Relaxed structures from a DFT study of an O vacancy holding one H in amorphous In-Ga-Zn oxide (In:Ga:Zn = 3:1:2)

They can include metastable forms and reference structures, such as a clean host or a free molecule. Learned potentials proposed many of the starting structures, and made any amorphous part.

A periodic cell (Ga12HIn36O95Zn24, charge +1), relaxed in r2SCAN:
168
Lattice="12.9333 0 0 0 12.9333 0 0 0 12.9333" pbc="T T T"
In 5.989 12.297 0.002
O 4.972 3.005 0.091
O 7.204 6.696 0.135
O 3.965 11.409 0.062
Ga 1.002 4.859 0.191
O 7.96 4.055 0.315
O 7.101 10.536 0.312
O 7.603 0.656 0.659
In 6.094 4.755 0.816
Zn 3.248 2.449 0.861
O 10.314 2.961 0.926
O 12.202 5.072 1.05
O 10.614 12.662 0.984
O 4.402 5.769 1.072
O 1.75 6.441 1.12
Zn 11.214 6.734 1.138
In 8.856 11.538 1.104
Zn 8.516 7.732 1.207
O 12.123 8.505 1.308
In 1.293 8.553 1.306
Zn 5.914 9.177 1.302
Ga 12.734 11.681 1.278
O 0.119 0.572 1.383
O 1.896 3.727 1.487
O 9.626 9.565 1.529
O 1.548 10.946 1.898
In 3.537 11.705 2.085
O 3.025 0.892 2.21
In 10.915 1.4 2.212
In 8.933 4.264 2.207
O 9.575 6.361 2.176
O 5.545 12.503 2.158
Ga 7.268 0.998 2.506
In 3.062 5.3 2.585
O 7.175 8.375 2.584
Ga 11.102 9.382 2.632
O 4.758 9.963 2.725
O 8.725 2.182 2.811
O 6.882 4.893 2.849
O 12.05 10.919 2.865
O 8.055 12.2 3.027
In 12.535 4.557 3.134
In 1.169 1.239 3.164
O 12.49 2.497 3.271
O 1.605 8.597 3.382
Zn 4.142 1.739 3.615
O 6.033 1.846 3.551
O 12.119 6.626 3.676
In 6.185 11.223 3.738
O 4.026 3.779 3.819
O 10.455 4.322 3.753
O 4.187 6.754 3.762
In 6.364 6.796 3.787
O 1.437 5.252 4.033
Zn 8.44 8.905 4.018
In 0.953 10.699 4.068
O 10.539 0.649 4.157
In 3.645 8.759 4.155
O 10.408 8.865 4.238
In 10.166 6.426 4.3
Zn 9.625 2.638 4.543
In 6.186 3.666 4.582
O 3.053 10.753 4.622
O 0.545 12.746 4.688
O 2.493 1.698 4.824
O 8.256 7.083 4.833
In 0.727 7.264 4.917
In 9.063 12.216 4.906
O 7.711 10.405 5.034
In 2.34 3.771 5.238
O 5.535 8.375 5.306
O 5.276 12.249 5.371
O 8.17 3.783 5.462
O 6.091 5.552 5.614
O 8.062 0.89 5.665
O 0.21 9.631 5.721
In 11.788 0.668 5.825
Zn 11.229 9.8 5.81
O 2.518 7.682 5.967
In 4.348 6.598 6.122
Zn 1.825 0.461 6.214
Ga 3.923 11.306 6.217
O 10.641 2.481 6.321
O 0.546 3.523 6.307
O 10.597 11.731 6.285
O 5.612 2.63 6.424
O 10.248 5.823 6.403
In 8.036 5.682 6.556
In 6.261 0.669 6.665
O 3.412 4.776 6.686
In 6.858 9.205 6.734
In 11.699 4.355 6.855
O 12.789 6.638 6.888
In 8.666 2.52 7.102
O 2.42 11.805 7.123
O 10.371 9.095 7.379
O 4.928 10.221 7.399
Zn 0.942 10.462 7.395
O 0.176 0.881 7.472
Ga 4.422 3.476 7.52
O 3.067 2.106 7.606
Zn 11.043 7.319 7.578
Zn 1.503 7.232 7.729
O 7.673 7.465 7.678
Zn 1.139 2.633 7.903
O 7.741 10.675 8.003
O 4.544 7.369 8.093
In 9.909 10.895 8.223
O 7.629 1.222 8.274
O 8.426 4.289 8.286
O 5.063 12.895 8.28
O 1.699 8.995 8.628
O 5.249 4.582 8.745
In 3.732 9.16 8.783
O 12.641 10.972 8.818
Ga 3.733 1.017 8.948
O 11.487 3.783 8.864
Zn 12.379 12.835 9.027
O 2.274 6.074 9.102
Ga 4.146 5.974 9.221
In 6.06 11.257 9.158
O 10.168 6.737 9.293
Ga 8.4 7.34 9.36
Zn 9.943 4.713 9.495
O 10.232 12.492 9.462
H 2.533 0.264 9.662
O 1.208 3.385 9.673
Zn 6.969 4.217 9.651
O 4.205 2.482 10.029
In 8.329 0.757 10.092
Zn 12.311 2.7 10.215
Ga 1.2 5.187 10.264
O 5.041 9.753 10.265
O 7.529 6.001 10.377
In 0.649 9.874 10.429
O 7.811 8.681 10.492
O 2.432 10.863 10.684
O 7.202 12.024 10.739
O 12.537 0.802 10.803
O 7.127 2.605 10.832
O 11.969 8.725 10.815
O 4.561 6.536 10.894
Zn 11.326 6.858 10.941
Zn 2.626 3.001 11.004
Ga 5.438 2.218 11.413
O 12.892 5.839 11.383
In 6.241 7.638 11.413
Zn 7.957 10.341 11.358
O 4.981 0.434 11.5
O 9.689 1.397 11.468
O 10.17 4.758 11.45
In 2.996 12.626 11.556
In 10.906 12.619 11.668
O 2.36 4.824 11.761
Zn 3.696 9.768 11.901
O 9.652 10.939 12.01
Zn 8.605 5.705 12.091
O 12.814 3.222 12.154
O 2.315 1.512 12.255
O 2.106 8.594 12.328
O 10.102 7.388 12.532
In 10.96 9.371 12.496
O 12.427 11.08 12.483
Zn 0.412 1.426 12.605
In 3.323 6.791 12.552
Zn 8.541 2.274 12.731
Ga 11.246 3.984 12.69
O 4.874 8.454 12.816

A periodic cell (Ga12HIn36O95Zn24, charge +1), relaxed in HSE06:
168
Lattice="12.9333 0 0 0 12.9333 0 0 0 12.9333" pbc="T T T"
In 5.989 12.301 0.039
O 4.975 2.987 0.09
O 7.224 6.622 0.136
O 3.988 11.408 0.082
Ga 1.04 4.789 0.239
O 7.946 3.998 0.34
O 7.112 10.562 0.327
O 7.574 0.665 0.677
Zn 3.261 2.397 0.855
O 10.341 2.984 0.932
In 6.095 4.699 0.851
O 10.529 12.739 0.959
O 12.233 5.08 1.055
O 4.417 5.73 1.074
O 1.773 6.376 1.148
Zn 11.23 6.744 1.121
In 8.859 11.539 1.114
Zn 8.543 7.694 1.18
In 1.297 8.45 1.346
O 12.144 8.509 1.332
Zn 5.928 9.185 1.311
Ga 12.815 11.671 1.298
O 0.1 0.572 1.39
O 1.937 3.683 1.51
O 9.646 9.59 1.549
O 1.586 10.991 1.954
In 3.559 11.705 2.094
O 3.025 0.884 2.237
In 10.929 1.409 2.209
In 8.944 4.265 2.207
O 9.603 6.338 2.167
O 5.537 12.504 2.181
Ga 7.273 1.013 2.517
In 3.087 5.28 2.598
O 7.199 8.336 2.559
Ga 11.12 9.404 2.641
O 4.783 9.966 2.748
O 8.733 2.192 2.799
O 6.895 4.888 2.858
O 12.077 10.929 2.86
O 8.046 12.211 3.028
In 12.524 4.564 3.141
In 1.167 1.249 3.158
O 12.499 2.512 3.251
O 1.617 8.591 3.392
O 6.029 1.874 3.533
Zn 4.133 1.763 3.63
O 12.129 6.615 3.699
O 4.208 6.759 3.745
In 6.189 11.24 3.748
O 4.032 3.792 3.844
O 10.455 4.326 3.758
In 6.379 6.791 3.783
O 1.437 5.245 4.016
Zn 8.455 8.9 3.991
O 10.543 0.653 4.144
In 0.976 10.715 4.071
In 3.66 8.75 4.159
O 10.423 8.872 4.236
In 10.178 6.423 4.293
Zn 9.613 2.635 4.536
In 6.191 3.669 4.59
O 3.068 10.727 4.638
O 0.545 12.764 4.679
O 2.463 1.737 4.822
O 8.276 7.07 4.818
In 0.74 7.255 4.923
In 9.052 12.238 4.887
O 7.713 10.399 5.01
In 2.316 3.791 5.237
O 5.547 8.355 5.303
O 5.291 12.26 5.373
O 8.166 3.783 5.468
O 8.05 0.9 5.643
O 6.104 5.555 5.608
O 0.219 9.685 5.71
In 11.776 0.649 5.809
Zn 11.238 9.811 5.816
O 2.537 7.667 5.947
In 4.36 6.589 6.11
Zn 1.806 0.487 6.209
Ga 3.939 11.313 6.207
O 10.626 2.461 6.309
O 0.538 3.591 6.335
O 10.564 11.747 6.266
O 5.604 2.628 6.421
O 10.262 5.816 6.398
In 8.048 5.688 6.541
In 6.271 0.681 6.662
O 3.414 4.777 6.662
In 6.859 9.205 6.708
In 11.652 4.312 6.855
O 12.794 6.726 6.871
In 8.667 2.53 7.097
O 2.452 11.848 7.103
O 10.38 9.13 7.392
O 4.935 10.215 7.372
Zn 0.98 10.503 7.364
O 0.143 0.902 7.451
Ga 4.402 3.472 7.499
O 3.056 2.109 7.621
Zn 11.035 7.338 7.57
Zn 1.507 7.256 7.731
O 7.675 7.471 7.658
Zn 1.126 2.648 7.901
O 7.715 10.665 7.98
O 4.534 7.342 8.084
O 7.678 1.196 8.241
In 9.846 10.923 8.186
O 8.419 4.299 8.264
O 5.089 12.912 8.275
O 1.734 9.03 8.611
In 3.761 9.14 8.746
O 5.195 4.556 8.757
O 12.683 11.021 8.776
Ga 3.736 1.005 8.941
O 11.436 3.752 8.851
Zn 12.313 12.861 9.018
O 2.253 6.075 9.107
In 6.051 11.261 9.146
Ga 4.119 5.966 9.225
O 10.142 6.762 9.29
Ga 8.369 7.346 9.352
O 10.226 12.471 9.449
Zn 9.937 4.739 9.496
Zn 6.943 4.207 9.606
H 2.57 0.19 9.654
O 1.176 3.396 9.677
In 8.29 0.769 10.092
O 4.171 2.446 10.057
Zn 12.289 2.718 10.23
O 4.962 9.837 10.237
Ga 1.176 5.199 10.274
In 0.625 9.928 10.347
O 7.518 5.984 10.358
O 7.746 8.671 10.487
O 7.215 12.009 10.699
O 12.483 0.812 10.811
O 7.089 2.598 10.775
O 11.998 8.777 10.838
O 2.357 10.862 10.809
O 4.547 6.54 10.889
Zn 11.311 6.925 10.922
Zn 2.587 2.986 10.998
O 12.821 5.83 11.323
O 9.654 1.383 11.447
Ga 5.431 2.208 11.41
In 6.26 7.562 11.444
Zn 7.951 10.335 11.368
O 5.002 0.42 11.525
O 10.154 4.734 11.459
In 3.031 12.614 11.564
In 10.869 12.625 11.688
O 2.33 4.824 11.767
Zn 3.696 9.754 11.928
O 9.651 10.928 12.016
Zn 8.561 5.596 12.074
O 12.831 3.227 12.181
O 2.307 1.48 12.25
O 2.179 8.538 12.44
O 10.126 7.443 12.543
In 10.991 9.406 12.522
O 12.396 11.116 12.532
Zn 0.401 1.402 12.589
In 3.352 6.763 12.575
Ga 11.269 4.015 12.694
Zn 8.595 2.23 12.791
O 4.932 8.442 12.802

A periodic cell (Ga12In36O96Zn24), relaxed in r2SCAN:
168
Lattice="12.9333 0 0 0 12.9333 0 0 0 12.9333" pbc="T T T"
O 3.956 11.415 0.045
O 7.215 6.732 0.128
O 5.008 3.021 0.155
Ga 1.021 4.842 0.198
O 7.993 4.082 0.323
O 7.109 10.545 0.326
O 7.629 0.659 0.661
In 6.123 4.782 0.816
Zn 3.261 2.471 0.881
O 10.332 2.953 0.934
O 10.669 12.625 1.009
O 12.216 5.067 1.057
O 4.423 5.781 1.087
O 1.765 6.45 1.124
Zn 11.229 6.727 1.139
In 8.879 11.547 1.101
Zn 8.525 7.746 1.219
O 12.127 8.502 1.311
In 1.297 8.575 1.305
Zn 5.933 9.19 1.313
Ga 12.644 11.711 1.27
O 0.119 0.584 1.407
O 1.904 3.744 1.534
O 9.623 9.555 1.546
O 1.535 10.948 1.892
In 3.528 11.716 2.067
O 5.549 12.508 2.149
O 3.042 0.891 2.241
In 10.941 1.391 2.221
In 8.964 4.264 2.213
O 9.589 6.369 2.184
Ga 7.29 1.009 2.499
In 3.083 5.316 2.595
O 7.181 8.38 2.601
Ga 11.103 9.369 2.64
O 4.765 9.978 2.725
O 8.749 2.185 2.831
O 6.91 4.903 2.853
O 12.042 10.907 2.878
O 8.067 12.213 3.03
In 12.569 4.567 3.14
In 1.179 1.25 3.164
O 12.502 2.513 3.282
O 1.609 8.602 3.38
Zn 4.165 1.753 3.614
O 6.059 1.842 3.559
O 12.134 6.635 3.681
In 6.185 11.248 3.742
O 4.06 3.792 3.824
O 10.481 4.333 3.761
O 4.213 6.774 3.763
In 6.38 6.799 3.794
O 1.463 5.275 4.041
Zn 8.443 8.916 4.037
In 3.647 8.769 4.145
In 0.96 10.711 4.058
O 10.569 0.667 4.193
In 10.181 6.432 4.308
O 10.413 8.862 4.254
Zn 9.678 2.647 4.559
In 6.225 3.675 4.574
O 3.063 10.755 4.62
O 0.55 12.748 4.674
O 2.509 1.722 4.816
O 8.269 7.089 4.841
In 0.739 7.275 4.926
In 9.079 12.232 4.903
O 7.714 10.42 5.038
In 2.373 3.792 5.244
O 5.54 8.398 5.319
O 5.281 12.245 5.399
O 8.205 3.792 5.465
O 6.11 5.567 5.624
O 8.077 0.871 5.723
O 0.214 9.638 5.719
Zn 11.234 9.81 5.813
In 11.811 0.651 5.892
O 2.531 7.698 5.957
In 4.38 6.652 6.146
Zn 1.855 0.458 6.169
Ga 3.915 11.295 6.231
O 0.575 3.595 6.311
O 10.6 11.73 6.296
O 10.658 2.476 6.35
O 5.667 2.654 6.407
O 10.265 5.839 6.412
In 8.053 5.692 6.569
In 6.258 0.674 6.695
O 3.446 4.835 6.666
In 6.833 9.221 6.755
In 11.709 4.359 6.875
O 12.807 6.646 6.892
In 8.671 2.523 7.117
O 2.394 11.788 7.097
O 0.309 0.928 7.419
O 10.433 9.125 7.422
O 4.892 10.225 7.445
Zn 0.926 10.418 7.415
Ga 4.491 3.55 7.478
O 3.145 2.212 7.552
Zn 11.074 7.33 7.594
Zn 1.546 7.187 7.728
O 7.694 7.487 7.686
Zn 1.215 2.681 7.88
O 7.701 10.69 7.996
O 4.524 7.417 8.126
In 9.874 10.916 8.221
O 7.559 1.31 8.317
O 8.436 4.304 8.29
O 5.038 12.901 8.301
O 1.679 8.94 8.62
O 5.31 4.64 8.714
Ga 3.758 1.12 8.916
O 11.469 3.775 8.871
In 3.695 9.209 8.878
O 12.802 11.078 8.933
O 2.307 6.049 9.12
Ga 4.177 5.993 9.236
In 6.035 11.251 9.176
Zn 0.488 12.864 9.157
O 10.194 6.737 9.297
Ga 8.428 7.351 9.368
Zn 9.945 4.717 9.512
O 9.935 12.397 9.557
O 2.266 0.512 9.739
O 1.175 3.397 9.662
Zn 6.989 4.223 9.67
O 4.218 2.562 10.049
In 8.256 0.758 10.126
Zn 12.294 2.654 10.186
Ga 1.241 5.166 10.296
O 5.159 9.654 10.289
O 7.551 6.016 10.382
O 7.895 8.685 10.527
In 0.718 9.815 10.468
O 2.588 10.725 10.599
O 12.548 0.798 10.82
O 11.983 8.72 10.805
O 7.12 12.021 10.794
O 7.119 2.634 10.879
O 4.593 6.524 10.919
Zn 11.36 6.847 10.944
Zn 2.528 2.839 10.972
Ga 5.412 2.266 11.447
O 0.002 5.854 11.4
In 6.249 7.694 11.397
Zn 7.978 10.371 11.352
O 4.962 0.483 11.533
O 9.685 1.385 11.465
O 10.191 4.767 11.463
In 2.988 12.61 11.51
In 10.912 12.579 11.501
O 2.383 4.771 11.783
Zn 3.735 9.745 11.938
O 9.668 10.934 12.045
Zn 8.631 5.743 12.096
O 12.834 3.221 12.156
O 2.096 8.589 12.32
O 2.328 1.49 12.374
O 10.127 7.382 12.533
In 10.979 9.366 12.49
O 12.454 11.065 12.466
Zn 0.409 1.401 12.599
In 3.327 6.768 12.555
Zn 8.56 2.292 12.721
Ga 11.266 3.971 12.692
O 4.875 8.439 12.851
In 5.992 12.31 12.923

A periodic cell (Ga12HIn36O95Zn24, net moment 1 μB), relaxed in r2SCAN:
168
Lattice="12.9333 0 0 0 12.9333 0 0 0 12.9333" pbc="T T T"
O 7.217 6.769 0.158
O 7.987 4.11 0.316
Ga 1.079 4.69 0.325
O 7.081 10.593 0.329
O 7.632 0.715 0.654
Zn 3.391 2.512 0.718
In 6.123 4.834 0.784
O 10.31 2.977 0.966
O 12.255 5.083 1.012
O 4.355 5.719 1.038
O 10.622 12.68 0.99
Zn 11.219 6.731 1.122
In 8.862 11.565 1.103
O 1.751 6.458 1.154
O 0.149 0.629 1.314
Zn 8.472 7.781 1.272
O 12.132 8.488 1.341
In 1.299 8.584 1.348
Ga 12.795 11.73 1.296
Zn 5.869 9.286 1.36
O 9.624 9.559 1.518
O 2.011 3.677 1.561
In 3.565 11.824 1.911
O 1.609 11.019 1.956
O 3.091 0.988 2.098
O 5.573 12.591 2.115
In 10.908 1.413 2.23
In 8.922 4.271 2.231
O 9.577 6.404 2.153
Ga 7.249 1.013 2.502
In 3.096 5.348 2.643
O 7.113 8.426 2.621
Ga 11.109 9.402 2.623
O 8.735 2.168 2.817
O 4.684 10.099 2.789
O 6.889 4.903 2.873
O 12.113 10.898 2.869
In 1.223 1.34 3.039
O 8.037 12.188 2.998
In 12.489 4.569 3.186
O 12.486 2.512 3.255
O 1.642 8.648 3.409
Zn 4.163 1.846 3.542
O 6.052 1.923 3.556
O 12.114 6.643 3.677
O 4.205 6.827 3.741
In 6.165 11.32 3.747
O 10.407 4.355 3.764
In 6.351 6.793 3.8
O 4.084 3.867 3.883
O 1.439 5.234 4.05
Zn 8.384 8.924 4.039
O 10.614 0.443 4.062
In 1.007 10.719 4.121
O 10.355 8.889 4.211
In 10.148 6.436 4.286
In 3.66 8.808 4.252
Zn 9.336 2.503 4.64
O 0.639 12.778 4.637
O 2.509 1.771 4.704
In 6.178 3.679 4.725
O 8.253 7.101 4.837
In 0.74 7.266 4.905
In 9.067 12.179 4.874
O 3.012 10.696 4.961
O 7.691 10.42 5.057
In 2.422 3.798 5.314
O 5.511 8.392 5.358
O 5.416 12.312 5.435
O 8.134 0.938 5.47
O 6.112 5.61 5.635
In 11.82 0.675 5.713
O 8.155 3.767 5.674
O 0.153 9.527 5.669
Zn 11.158 9.842 5.696
O 2.527 7.604 5.964
Zn 1.873 0.516 6.104
O 10.741 2.516 6.076
In 4.372 6.593 6.218
O 0.58 3.507 6.287
Ga 4.056 11.426 6.308
O 10.579 11.693 6.284
O 10.272 5.863 6.402
O 5.536 2.646 6.534
In 8.044 5.73 6.602
In 6.493 0.823 6.693
In 11.779 4.414 6.785
O 3.487 4.747 6.788
O 12.83 6.546 6.844
In 6.793 9.254 6.759
O 2.853 12.342 7.33
O 0.132 0.794 7.404
In 9.146 2.782 7.422
O 2.978 2.091 7.55
O 10.931 9.213 7.534
O 4.94 10.285 7.516
Zn 11.117 7.286 7.61
Zn 0.245 9.846 7.595
Zn 1.577 7.084 7.723
O 7.671 7.555 7.667
Ga 4.406 3.42 7.791
Zn 1.073 2.505 7.853
O 7.806 10.635 8.039
O 8.054 1.239 8.144
O 4.503 7.485 8.147
In 9.913 10.902 8.229
O 5.391 0.094 8.37
O 8.521 4.536 8.386
Ga 3.631 0.669 8.586
O 11.089 3.393 8.629
O 5.37 4.73 8.743
O 1.59 8.822 8.657
In 3.64 9.269 8.883
Zn 12.383 12.824 9.018
O 2.372 5.954 9.077
O 12.777 10.984 9.057
O 10.085 6.901 9.249
In 6.112 11.236 9.203
Ga 4.218 6.052 9.268
Ga 8.327 7.397 9.375
Zn 10.238 4.907 9.534
O 10.268 12.46 9.496
O 1.051 3.34 9.578
O 4.206 2.572 9.739
Zn 7.056 4.334 9.678
O 12.333 5.699 9.922
In 8.345 0.803 10.081
Ga 1.074 5.176 10.073
Zn 12.155 2.716 10.153
O 5.249 9.611 10.296
O 7.479 6.108 10.448
O 2.775 10.667 10.37
O 7.916 8.713 10.591
In 0.84 9.882 10.598
O 7.144 2.628 10.7
Zn 2.597 3.033 10.711
O 12.463 0.867 10.754
Zn 11.334 7.025 10.832
O 7.223 12.083 10.777
O 4.549 6.583 10.967
O 12.163 8.726 10.991
Ga 5.401 2.323 11.191
In 3.008 12.696 11.349
In 6.224 7.753 11.442
Zn 7.963 10.387 11.394
O 4.977 0.564 11.464
O 9.691 1.419 11.483
O 10.157 4.707 11.483
O 2.038 5.036 11.694
In 10.921 12.637 11.689
Zn 3.824 9.799 11.896
O 9.667 10.959 12.031
H 1.36 12.381 11.961
O 2.436 1.782 12.115
O 12.835 3.261 12.139
Zn 8.658 5.801 12.094
Zn 0.573 1.356 12.432
O 2.087 8.717 12.353
O 10.19 7.363 12.464
In 10.972 9.393 12.529
In 3.271 6.827 12.572
O 12.415 11.057 12.55
Zn 8.545 2.327 12.722
Ga 11.245 3.94 12.709
O 5.044 3.146 12.828
O 4.836 8.467 12.918
O 4.05 11.482 12.864
In 6.035 12.409 12.851

A periodic cell (Ga12HIn36O95Zn24, net moment 1 μB), relaxed in HSE06:
168
Lattice="12.9333 0 0 0 12.9333 0 0 0 12.9333" pbc="T T T"
O 7.232 6.736 0.141
O 7.983 4.075 0.339
Ga 1.093 4.669 0.327
O 7.091 10.614 0.337
O 7.593 0.731 0.671
Zn 3.382 2.485 0.708
In 6.131 4.798 0.792
O 10.324 2.985 0.976
O 12.269 5.096 1.007
O 4.378 5.696 1.039
O 10.526 12.764 0.962
Zn 11.215 6.744 1.098
In 8.862 11.558 1.113
O 1.776 6.402 1.171
O 0.133 0.624 1.328
Zn 8.482 7.762 1.258
Ga 12.879 11.72 1.309
In 1.293 8.476 1.377
O 12.144 8.491 1.359
Zn 5.884 9.294 1.381
O 9.642 9.577 1.53
O 2.031 3.667 1.557
In 3.593 11.839 1.929
O 1.651 11.087 2.02
O 3.09 0.99 2.123
O 9.591 6.392 2.141
O 5.575 12.589 2.139
In 10.917 1.417 2.238
In 8.923 4.271 2.244
Ga 7.249 1.021 2.518
In 3.12 5.328 2.643
O 7.134 8.401 2.615
Ga 11.124 9.425 2.629
O 8.733 2.179 2.818
O 4.704 10.108 2.819
O 6.893 4.905 2.873
O 12.139 10.911 2.857
In 1.217 1.333 3.049
O 8.033 12.188 2.999
O 12.5 2.527 3.223
In 12.483 4.573 3.166
O 1.642 8.646 3.412
O 6.044 1.946 3.546
Zn 4.151 1.866 3.558
O 12.126 6.632 3.688
O 4.221 6.838 3.714
O 10.417 4.369 3.755
In 6.359 6.789 3.795
In 6.17 11.337 3.771
O 4.083 3.878 3.901
O 1.439 5.224 4.027
Zn 8.405 8.918 4.037
O 10.605 0.472 4.071
In 1.026 10.744 4.112
O 10.381 8.901 4.21
In 10.161 6.437 4.27
In 3.668 8.802 4.254
O 2.481 1.801 4.707
Zn 9.312 2.466 4.657
In 6.181 3.678 4.732
O 0.634 12.794 4.65
O 8.269 7.083 4.819
In 0.76 7.228 4.892
In 9.068 12.18 4.858
O 7.692 10.413 5.043
O 3.006 10.661 4.999
In 2.401 3.815 5.308
O 8.092 0.904 5.443
O 5.512 8.378 5.366
O 5.405 12.305 5.449
O 6.12 5.608 5.627
In 11.801 0.659 5.728
O 8.148 3.758 5.683
O 0.169 9.615 5.674
Zn 11.171 9.839 5.74
O 2.535 7.576 5.934
Zn 1.867 0.542 6.12
O 10.723 2.506 6.094
In 4.384 6.588 6.209
O 0.574 3.574 6.313
Ga 4.054 11.417 6.327
O 10.564 11.725 6.271
O 10.275 5.855 6.383
O 5.539 2.639 6.536
In 8.056 5.736 6.582
In 6.493 0.821 6.7
In 11.743 4.406 6.768
O 3.491 4.748 6.763
O 12.816 6.607 6.826
In 6.795 9.252 6.751
O 2.851 12.347 7.332
O 0.106 0.813 7.406
In 9.142 2.804 7.438
O 2.958 2.088 7.54
O 10.659 9.194 7.474
Zn 0.561 10.034 7.485
O 4.938 10.271 7.522
Zn 11.087 7.327 7.578
Zn 1.568 7.095 7.71
O 7.65 7.545 7.659
Zn 1.053 2.523 7.849
Ga 4.378 3.407 7.761
O 7.755 10.659 8.013
O 8.093 1.223 8.123
O 4.499 7.447 8.138
In 9.838 10.929 8.188
O 5.389 0.09 8.36
O 8.51 4.552 8.37
Ga 3.636 0.685 8.599
O 11.08 3.421 8.626
O 1.679 8.848 8.607
O 5.287 4.675 8.796
In 3.716 9.23 8.919
O 12.898 11.011 8.966
Zn 12.332 12.813 9.022
O 2.336 5.953 9.07
O 10.086 6.907 9.245
In 6.105 11.246 9.202
Ga 4.176 6.038 9.271
Ga 8.326 7.4 9.36
O 10.303 12.413 9.484
O 1.032 3.339 9.586
Zn 7.029 4.344 9.642
Zn 10.256 4.931 9.552
O 4.158 2.482 9.736
O 12.331 5.702 9.999
In 8.275 0.841 10.081
Ga 1.066 5.168 10.094
Zn 12.141 2.714 10.158
O 5.284 9.628 10.3
O 7.469 6.11 10.427
O 2.8 10.591 10.409
In 0.865 9.878 10.494
O 7.082 2.623 10.631
O 7.908 8.71 10.58
Zn 2.562 2.986 10.718
O 12.424 0.864 10.774
Zn 11.342 7.095 10.808
O 7.23 12.085 10.756
O 4.52 6.647 10.94
O 12.213 8.778 11.004
Ga 5.372 2.297 11.181
O 9.646 1.414 11.449
In 6.24 7.738 11.441
Zn 7.97 10.389 11.393
In 3.013 12.658 11.363
O 4.973 0.538 11.49
O 10.147 4.701 11.501
O 2.049 5.018 11.697
In 10.877 12.651 11.704
H 1.357 12.304 11.901
Zn 3.826 9.772 11.951
O 9.671 10.949 12.039
O 2.413 1.733 12.123
Zn 8.633 5.757 12.077
O 12.831 3.268 12.152
Zn 0.542 1.356 12.441
O 2.136 8.657 12.443
O 10.221 7.416 12.454
In 11.009 9.426 12.544
In 3.302 6.806 12.591
O 12.383 11.099 12.598
Ga 11.251 3.961 12.722
Zn 8.599 2.288 12.794
O 5.024 3.147 12.802
O 4.891 8.452 12.925
O 4.058 11.473 12.892
In 6.036 12.408 12.874
